Relaxed structures: GaAs/In0.5625Al0.4375P on In0.5625Al0.4375P(001)

Each layer is strained to the substrate's lattice, and an alloy is one quasirandom cell.

Bulk GaAs, strained in its (001) plane (GaAs), relaxed in r2SCAN+rVV10:
{"group": "I-4m2", "cell": {"a": 4.031, "c": 5.604}, "sites": [["As", "2d", 0, 0.5, 0.75], ["Ga", "2a", 0, 0, 0]]}

A superlattice of the two layers (11 Al, 24 As, 24 Ga, 13 In and 24 P atoms), relaxed in r2SCAN:
96
Lattice="8.0624 0 0 0 8.0624 0 0 0 33.8637" pbc="T T T"
Ga 4.045 4.047 0.697
Ga 8.046 4.046 0.678
Ga 4.045 8.048 0.697
Ga 8.047 8.049 0.652
As 2.005 0.001 2.064
As 2.01 4.032 2.073
As 6.051 4.05 2.107
As 6.057 8.044 2.097
Ga 2.012 2.015 3.475
Ga 6.05 2.015 3.48
Ga 2.012 6.048 3.475
Ga 6.051 6.048 3.515
As 0.001 2.016 4.888
As 4.03 2.014 4.883
As 0.009 6.048 4.899
As 4.022 6.049 4.894
Ga 0.003 0.002 6.296
Ga 4.028 0.002 6.295
Ga 0.003 4.03 6.295
Ga 4.028 4.03 6.294
As 2.015 0.001 7.701
As 6.048 0 7.696
As 2.014 4.03 7.703
As 6.049 4.031 7.698
Ga 2.013 2.014 9.104
Ga 6.05 2.014 9.103
Ga 2.013 6.048 9.105
Ga 6.05 6.048 9.104
As 0.002 2.009 10.514
As 4.03 2.015 10.496
As 4.031 6.046 10.501
As 0.001 6.053 10.519
Ga 0.002 0.002 11.939
Ga 4.03 0.003 11.897
Ga 0.003 4.027 11.91
Ga 4.03 4.028 11.899
As 2.04 0.003 13.33
As 6.024 0.008 13.319
As 2.022 4.027 13.311
As 6.042 4.022 13.299
Ga 2.041 2.023 14.736
Ga 6.025 2.023 14.73
Ga 2.042 6.038 14.723
Ga 6.026 6.038 14.693
As 8.049 6.064 16.046
As -0.001 1.996 16.082
As 4.052 5.96 16.144
As 4.035 2.099 16.18
Al 4.05 4.047 17.67
In 8.041 4.046 17.655
In 4.051 8.045 17.71
In 8.04 8.043 17.719
P 2.11 4.127 19.033
P 5.95 4.029 19.115
P 2.016 7.971 19.211
P 6.043 0.004 19.29
In 2.03 2.074 20.537
Al 6.031 2.069 20.507
Al 2.03 5.991 20.493
Al 6.031 5.995 20.491
P 4.034 5.939 21.804
P 8.058 5.927 21.78
P 4.152 2.117 21.932
P 7.942 2.125 21.906
Al 4.064 4.067 23.267
Al 8.028 4.065 23.261
In 4.067 8.021 23.266
In 8.02 8.021 23.266
P 2.016 4.037 24.508
P 6.045 4.151 24.626
P 2.022 0.004 24.72
P 6.033 7.958 24.84
In 2.038 2.085 26.141
In 6.029 2.082 26.141
In 2.037 5.988 26.141
Al 6.031 5.992 26.139
P 7.952 6.014 27.5
P 0.002 2.036 27.624
P 4.148 5.918 27.588
P 4.034 2.136 27.711
In 4.07 8.022 29.039
In 8.02 8.017 29.047
Al 4.068 4.067 29.084
In 8.023 4.067 29.102
P 2.119 4.157 30.443
P 2.016 7.941 30.506
P 5.939 4.036 30.574
P 6.041 8.06 30.637
In 2.036 2.032 31.846
Al 6.025 2.029 31.895
Al 2.036 6.033 31.884
Al 6.026 6.036 31.9
P 0.001 6.029 33.18
P 4.029 6.049 33.225
P 4.119 2.015 33.297
P 7.975 2.032 33.25
